Relaxed point defects in Rh17S15 (Pm-3m)

Each is one defect in a periodic cell, named by the atoms that it adds and removes. Nearby atoms may have rearranged, and its site needn't be the most stable one. Unless it was free, the lattice is the bulk crystal's, which may come from another functional.

One interstitial C atom (CRh34S30), relaxed in r2SCAN with the lattice free:
65
Lattice="9.9845 -0.0042 -0.0042 -0.0042 9.9845 -0.0042 -0.0042 -0.0042 9.9845" pbc="T T T"
S 7.631 0.002 -0.001
S 0.005 7.629 -0.001
Rh 3.637 1.395 1.392
Rh 6.537 1.442 1.439
Rh 1.397 3.635 1.392
Rh 8.538 3.585 1.412
Rh 8.545 6.425 1.423
Rh 1.445 6.534 1.439
Rh 3.587 8.536 1.412
Rh 6.428 8.543 1.423
C 2.095 2.092 2.089
S 9.931 9.929 2.367
Rh 4.993 4.991 2.572
S 5.054 2.697 2.694
S 7.274 5.003 2.685
S 2.7 5.051 2.694
S 5.005 7.271 2.685
S 9.868 3.323 3.32
S 9.962 6.685 3.287
S 3.325 9.866 3.32
S 6.688 9.959 3.287
Rh 1.397 1.395 3.632
Rh 8.538 1.415 3.582
Rh 1.418 8.536 3.582
Rh 8.534 8.531 3.565
Rh 4.993 2.575 4.988
S 2.7 2.697 5.048
S 7.274 2.688 5
Rh 2.577 4.991 4.988
Rh 7.366 4.987 4.984
Rh 9.962 4.987 4.984
S 2.691 7.271 5
S 7.275 7.272 4.997
Rh 4.99 7.364 4.984
Rh 4.989 9.96 4.984
Rh 8.545 1.426 6.422
Rh 1.428 8.543 6.422
Rh 8.538 8.535 6.413
Rh 1.445 1.442 6.532
S 9.962 3.29 6.682
S 9.977 6.687 6.684
S 3.293 9.959 6.682
S 6.69 9.975 6.684
S 5.005 2.688 7.268
S 2.691 5.003 7.268
S 7.275 5 7.269
S 5.002 7.272 7.269
Rh 4.99 4.987 7.361
S 0.005 0.002 7.626
Rh 3.587 1.415 8.533
Rh 6.428 1.426 8.54
Rh 1.418 3.585 8.533
Rh 8.534 3.567 8.528
Rh 1.428 6.425 8.54
Rh 8.538 6.416 8.532
Rh 3.57 8.531 8.528
Rh 6.419 8.535 8.532
S 9.931 2.37 9.926
S 3.325 3.323 9.863
S 2.373 9.929 9.926
S 6.688 3.29 9.956
Rh 4.989 4.987 9.957
S 3.293 6.685 9.956
S 6.69 6.687 9.972
Rh 9.974 9.972 9.969
